Relaxed structures from a DFT study of C (Fd-3m); under a constant hydrostatic pressure of 8 GPa, in tension along [100]

They can include metastable forms, forms that only their symmetry keeps from distorting, and reference structures, such as a clean host or a free molecule. Many lattices were held, and may come from another functional.

The crystal (C), relaxed in r2SCAN with its tensile strain held at 1% and its other strains free, under a hydrostatic pressure of 8 GPa:
{"group": "I4_1/amd", "origin": 2, "cell": {"a": 2.499, "c": 3.574}, "sites": [["C", "4b", 0, 0.25, 0.375]]}

The crystal (C), relaxed in r2SCAN with its tensile strain held at 2.5% and its other strains free, under a hydrostatic pressure of 8 GPa:
{"group": "I4_1/amd", "origin": 2, "cell": {"a": 2.496, "c": 3.627}, "sites": [["C", "4b", 0, 0.25, 0.375]]}

The crystal (C), relaxed in r2SCAN with its tensile strain held at 5% and its other strains free, under a hydrostatic pressure of 8 GPa:
{"group": "I4_1/amd", "origin": 2, "cell": {"a": 2.492, "c": 3.715}, "sites": [["C", "4b", 0, 0.25, 0.375]]}

The crystal (C), relaxed in r2SCAN with its tensile strain held at 7.5% and its other strains free, under a hydrostatic pressure of 8 GPa:
{"group": "I4_1/amd", "origin": 2, "cell": {"a": 2.489, "c": 3.804}, "sites": [["C", "4b", 0, 0.25, 0.375]]}

The crystal (C), relaxed in r2SCAN with its tensile strain held at 10% and its other strains free, under a hydrostatic pressure of 8 GPa:
{"group": "I4_1/amd", "origin": 2, "cell": {"a": 2.486, "c": 3.892}, "sites": [["C", "4b", 0, 0.25, 0.375]]}

The crystal (C), relaxed in r2SCAN with its tensile strain held at 12.5% and its other strains free, under a hydrostatic pressure of 8 GPa:
{"group": "I4_1/amd", "origin": 2, "cell": {"a": 2.487, "c": 3.981}, "sites": [["C", "4b", 0, 0.25, 0.375]]}

The crystal (C), relaxed in r2SCAN with its tensile strain held at 15% and its other strains free, under a hydrostatic pressure of 8 GPa:
{"group": "I4_1/amd", "origin": 2, "cell": {"a": 2.488, "c": 4.069}, "sites": [["C", "4b", 0, 0.25, 0.375]]}

The crystal (C), relaxed in r2SCAN with its tensile strain held at 17.5% and its other strains free, under a hydrostatic pressure of 8 GPa:
{"group": "I4_1/amd", "origin": 2, "cell": {"a": 2.491, "c": 4.158}, "sites": [["C", "4b", 0, 0.25, 0.375]]}

The crystal (C), relaxed in r2SCAN with its tensile strain held at 20% and its other strains free, under a hydrostatic pressure of 8 GPa:
{"group": "I4_1/amd", "origin": 2, "cell": {"a": 2.497, "c": 4.246}, "sites": [["C", "4b", 0, 0.25, 0.375]]}

The crystal (C), relaxed in r2SCAN with its tensile strain held at 22.5% and its other strains free, under a hydrostatic pressure of 8 GPa:
{"group": "I4_1/amd", "origin": 2, "cell": {"a": 2.503, "c": 4.334}, "sites": [["C", "4b", 0, 0.25, 0.375]]}

The crystal (C), relaxed in r2SCAN with its tensile strain held at 25% and its other strains free, under a hydrostatic pressure of 8 GPa:
{"group": "I4_1/amd", "origin": 2, "cell": {"a": 2.509, "c": 4.423}, "sites": [["C", "4b", 0, 0.25, 0.375]]}

The crystal (C), relaxed in r2SCAN with its tensile strain held at 27.5% and its other strains free, under a hydrostatic pressure of 8 GPa:
{"group": "I4_1/amd", "origin": 2, "cell": {"a": 2.516, "c": 4.511}, "sites": [["C", "4b", 0, 0.25, 0.375]]}

The crystal (C), relaxed in r2SCAN with its tensile strain held at 30% and its other strains free, under a hydrostatic pressure of 8 GPa:
{"group": "I4_1/amd", "origin": 2, "cell": {"a": 2.525, "c": 4.6}, "sites": [["C", "4b", 0, 0.25, 0.375]]}

The crystal (C), relaxed in r2SCAN with its tensile strain held at 32.5% and its other strains free, under a hydrostatic pressure of 8 GPa:
{"group": "I4_1/amd", "origin": 2, "cell": {"a": 2.535, "c": 4.688}, "sites": [["C", "4b", 0, 0.25, 0.375]]}

The crystal (C), relaxed in r2SCAN with its tensile strain held at 35% and its other strains free, under a hydrostatic pressure of 8 GPa:
{"group": "I4_1/amd", "origin": 2, "cell": {"a": 2.545, "c": 4.777}, "sites": [["C", "4b", 0, 0.25, 0.375]]}

The crystal (C), relaxed in r2SCAN with its tensile strain held at 40% and its other strains free, under a hydrostatic pressure of 8 GPa:
{"group": "I4_1/amd", "origin": 2, "cell": {"a": 2.568, "c": 4.954}, "sites": [["C", "4b", 0, 0.25, 0.375]]}

The crystal (C), relaxed in r2SCAN with its tensile strain held at 42.5% and its other strains free, under a hydrostatic pressure of 8 GPa:
{"group": "I4_1/amd", "origin": 2, "cell": {"a": 2.575, "c": 5.042}, "sites": [["C", "4b", 0, 0.25, 0.375]]}

The crystal (C), relaxed in r2SCAN with its tensile strain held at 45% and its other strains free, under a hydrostatic pressure of 8 GPa:
{"group": "I4_1/amd", "origin": 2, "cell": {"a": 2.579, "c": 5.131}, "sites": [["C", "4b", 0, 0.25, 0.375]]}

The crystal (C), relaxed in r2SCAN with its tensile strain held at 37.5% and its other strains free, under a hydrostatic pressure of 8 GPa:
{"group": "I4_1/amd", "origin": 2, "cell": {"a": 2.556, "c": 4.865}, "sites": [["C", "4b", 0, 0.25, 0.375]]}

The crystal (C), relaxed in PBEsol with its tensile strain held at 1% and its other strains free, under a hydrostatic pressure of 8 GPa:
{"group": "I4_1/amd", "origin": 2, "cell": {"a": 2.496, "c": 3.569}, "sites": [["C", "4b", 0, 0.25, 0.375]]}

The crystal (C), relaxed in PBEsol with its tensile strain held at 2.5% and its other strains free, under a hydrostatic pressure of 8 GPa:
{"group": "I4_1/amd", "origin": 2, "cell": {"a": 2.492, "c": 3.622}, "sites": [["C", "4b", 0, 0.25, 0.375]]}

The crystal (C), relaxed in PBEsol with its tensile strain held at 5% and its other strains free, under a hydrostatic pressure of 8 GPa:
{"group": "I4_1/amd", "origin": 2, "cell": {"a": 2.486, "c": 3.711}, "sites": [["C", "4b", 0, 0.25, 0.375]]}

The crystal (C), relaxed in PBEsol with its tensile strain held at 7.5% and its other strains free, under a hydrostatic pressure of 8 GPa:
{"group": "I4_1/amd", "origin": 2, "cell": {"a": 2.483, "c": 3.799}, "sites": [["C", "4b", 0, 0.25, 0.375]]}

The crystal (C), relaxed in PBEsol with its tensile strain held at 10% and its other strains free, under a hydrostatic pressure of 8 GPa:
{"group": "I4_1/amd", "origin": 2, "cell": {"a": 2.48, "c": 3.888}, "sites": [["C", "4b", 0, 0.25, 0.375]]}

The crystal (C), relaxed in PBEsol with its tensile strain held at 12.5% and its other strains free, under a hydrostatic pressure of 8 GPa:
{"group": "I4_1/amd", "origin": 2, "cell": {"a": 2.478, "c": 3.976}, "sites": [["C", "4b", 0, 0.25, 0.375]]}

The crystal (C), relaxed in PBEsol with its tensile strain held at 15% and its other strains free, under a hydrostatic pressure of 8 GPa:
{"group": "I4_1/amd", "origin": 2, "cell": {"a": 2.478, "c": 4.064}, "sites": [["C", "4b", 0, 0.25, 0.375]]}

The crystal (C), relaxed in PBEsol with its tensile strain held at 17.5% and its other strains free, under a hydrostatic pressure of 8 GPa:
{"group": "I4_1/amd", "origin": 2, "cell": {"a": 2.48, "c": 4.153}, "sites": [["C", "4b", 0, 0.25, 0.375]]}

The crystal (C), relaxed in PBEsol with its tensile strain held at 20% and its other strains free, under a hydrostatic pressure of 8 GPa:
{"group": "I4_1/amd", "origin": 2, "cell": {"a": 2.483, "c": 4.241}, "sites": [["C", "4b", 0, 0.25, 0.375]]}

The crystal (C), relaxed in PBEsol with its tensile strain held at 22.5% and its other strains free, under a hydrostatic pressure of 8 GPa:
{"group": "I4_1/amd", "origin": 2, "cell": {"a": 2.488, "c": 4.329}, "sites": [["C", "4b", 0, 0.25, 0.375]]}

The crystal (C), relaxed in PBEsol with its tensile strain held at 25% and its other strains free, under a hydrostatic pressure of 8 GPa:
{"group": "I4_1/amd", "origin": 2, "cell": {"a": 2.493, "c": 4.418}, "sites": [["C", "4b", 0, 0.25, 0.375]]}

The crystal (C), relaxed in PBEsol with its tensile strain held at 27.5% and its other strains free, under a hydrostatic pressure of 8 GPa:
{"group": "I4_1/amd", "origin": 2, "cell": {"a": 2.499, "c": 4.506}, "sites": [["C", "4b", 0, 0.25, 0.375]]}

The crystal (C), relaxed in PBEsol with its tensile strain held at 30% and its other strains free, under a hydrostatic pressure of 8 GPa:
{"group": "I4_1/amd", "origin": 2, "cell": {"a": 2.506, "c": 4.594}, "sites": [["C", "4b", 0, 0.25, 0.375]]}

The crystal (C), relaxed in PBEsol with its tensile strain held at 32.5% and its other strains free, under a hydrostatic pressure of 8 GPa:
{"group": "I4_1/amd", "origin": 2, "cell": {"a": 2.515, "c": 4.683}, "sites": [["C", "4b", 0, 0.25, 0.375]]}

The crystal (C), relaxed in PBEsol with its tensile strain held at 35% and its other strains free, under a hydrostatic pressure of 8 GPa:
{"group": "I4_1/amd", "origin": 2, "cell": {"a": 2.524, "c": 4.771}, "sites": [["C", "4b", 0, 0.25, 0.375]]}

The crystal (C), relaxed in PBEsol with its tensile strain held at 40% and its other strains free, under a hydrostatic pressure of 8 GPa:
{"group": "I4_1/amd", "origin": 2, "cell": {"a": 2.542, "c": 4.948}, "sites": [["C", "4b", 0, 0.25, 0.375]]}

The crystal (C), relaxed in PBEsol with its tensile strain held at 42.5% and its other strains free, under a hydrostatic pressure of 8 GPa:
{"group": "I4_1/amd", "origin": 2, "cell": {"a": 2.544, "c": 5.036}, "sites": [["C", "4b", 0, 0.25, 0.375]]}

The crystal (C), relaxed in PBEsol with its tensile strain held at 45% and its other strains free, under a hydrostatic pressure of 8 GPa:
{"group": "I4_1/amd", "origin": 2, "cell": {"a": 2.547, "c": 5.124}, "sites": [["C", "4b", 0, 0.25, 0.375]]}

The crystal (C), relaxed in PBEsol with its tensile strain held at 37.5% and its other strains free, under a hydrostatic pressure of 8 GPa:
{"group": "I4_1/amd", "origin": 2, "cell": {"a": 2.533, "c": 4.859}, "sites": [["C", "4b", 0, 0.25, 0.375]]}

The crystal (C), relaxed in RPBE with its tensile strain held at 1% and its other strains free, under a hydrostatic pressure of 8 GPa:
{"group": "I4_1/amd", "origin": 2, "cell": {"a": 2.519, "c": 3.602}, "sites": [["C", "4b", 0, 0.25, 0.375]]}

The crystal (C), relaxed in RPBE with its tensile strain held at 2.5% and its other strains free, under a hydrostatic pressure of 8 GPa:
{"group": "I4_1/amd", "origin": 2, "cell": {"a": 2.515, "c": 3.655}, "sites": [["C", "4b", 0, 0.25, 0.375]]}

The crystal (C), relaxed in RPBE with its tensile strain held at 5% and its other strains free, under a hydrostatic pressure of 8 GPa:
{"group": "I4_1/amd", "origin": 2, "cell": {"a": 2.511, "c": 3.744}, "sites": [["C", "4b", 0, 0.25, 0.375]]}

The crystal (C), relaxed in RPBE with its tensile strain held at 7.5% and its other strains free, under a hydrostatic pressure of 8 GPa:
{"group": "I4_1/amd", "origin": 2, "cell": {"a": 2.508, "c": 3.834}, "sites": [["C", "4b", 0, 0.25, 0.375]]}

The crystal (C), relaxed in RPBE with its tensile strain held at 10% and its other strains free, under a hydrostatic pressure of 8 GPa:
{"group": "I4_1/amd", "origin": 2, "cell": {"a": 2.505, "c": 3.923}, "sites": [["C", "4b", 0, 0.25, 0.375]]}

The crystal (C), relaxed in RPBE with its tensile strain held at 12.5% and its other strains free, under a hydrostatic pressure of 8 GPa:
{"group": "I4_1/amd", "origin": 2, "cell": {"a": 2.505, "c": 4.012}, "sites": [["C", "4b", 0, 0.25, 0.375]]}

The crystal (C), relaxed in RPBE with its tensile strain held at 15% and its other strains free, under a hydrostatic pressure of 8 GPa:
{"group": "I4_1/amd", "origin": 2, "cell": {"a": 2.506, "c": 4.101}, "sites": [["C", "4b", 0, 0.25, 0.375]]}

The crystal (C), relaxed in RPBE with its tensile strain held at 17.5% and its other strains free, under a hydrostatic pressure of 8 GPa:
{"group": "I4_1/amd", "origin": 2, "cell": {"a": 2.509, "c": 4.19}, "sites": [["C", "4b", 0, 0.25, 0.375]]}

The crystal (C), relaxed in RPBE with its tensile strain held at 20% and its other strains free, under a hydrostatic pressure of 8 GPa:
{"group": "I4_1/amd", "origin": 2, "cell": {"a": 2.515, "c": 4.279}, "sites": [["C", "4b", 0, 0.25, 0.375]]}

The crystal (C), relaxed in RPBE with its tensile strain held at 22.5% and its other strains free, under a hydrostatic pressure of 8 GPa:
{"group": "I4_1/amd", "origin": 2, "cell": {"a": 2.52, "c": 4.369}, "sites": [["C", "4b", 0, 0.25, 0.375]]}

The crystal (C), relaxed in RPBE with its tensile strain held at 25% and its other strains free, under a hydrostatic pressure of 8 GPa:
{"group": "I4_1/amd", "origin": 2, "cell": {"a": 2.526, "c": 4.458}, "sites": [["C", "4b", 0, 0.25, 0.375]]}

The crystal (C), relaxed in RPBE with its tensile strain held at 27.5% and its other strains free, under a hydrostatic pressure of 8 GPa:
{"group": "I4_1/amd", "origin": 2, "cell": {"a": 2.534, "c": 4.547}, "sites": [["C", "4b", 0, 0.25, 0.375]]}

The crystal (C), relaxed in RPBE with its tensile strain held at 30% and its other strains free, under a hydrostatic pressure of 8 GPa:
{"group": "I4_1/amd", "origin": 2, "cell": {"a": 2.542, "c": 4.636}, "sites": [["C", "4b", 0, 0.25, 0.375]]}

The crystal (C), relaxed in RPBE with its tensile strain held at 32.5% and its other strains free, under a hydrostatic pressure of 8 GPa:
{"group": "I4_1/amd", "origin": 2, "cell": {"a": 2.552, "c": 4.725}, "sites": [["C", "4b", 0, 0.25, 0.375]]}

The crystal (C), relaxed in RPBE with its tensile strain held at 35% and its other strains free, under a hydrostatic pressure of 8 GPa:
{"group": "I4_1/amd", "origin": 2, "cell": {"a": 2.563, "c": 4.814}, "sites": [["C", "4b", 0, 0.25, 0.375]]}

The crystal (C), relaxed in RPBE with its tensile strain held at 40% and its other strains free, under a hydrostatic pressure of 8 GPa:
{"group": "I4_1/amd", "origin": 2, "cell": {"a": 2.586, "c": 4.993}, "sites": [["C", "4b", 0, 0.25, 0.375]]}

The crystal (C), relaxed in RPBE with its tensile strain held at 42.5% and its other strains free, under a hydrostatic pressure of 8 GPa:
{"group": "I4_1/amd", "origin": 2, "cell": {"a": 2.592, "c": 5.082}, "sites": [["C", "4b", 0, 0.25, 0.375]]}

The crystal (C), relaxed in RPBE with its tensile strain held at 37.5% and its other strains free, under a hydrostatic pressure of 8 GPa:
{"group": "I4_1/amd", "origin": 2, "cell": {"a": 2.574, "c": 4.903}, "sites": [["C", "4b", 0, 0.25, 0.375]]}
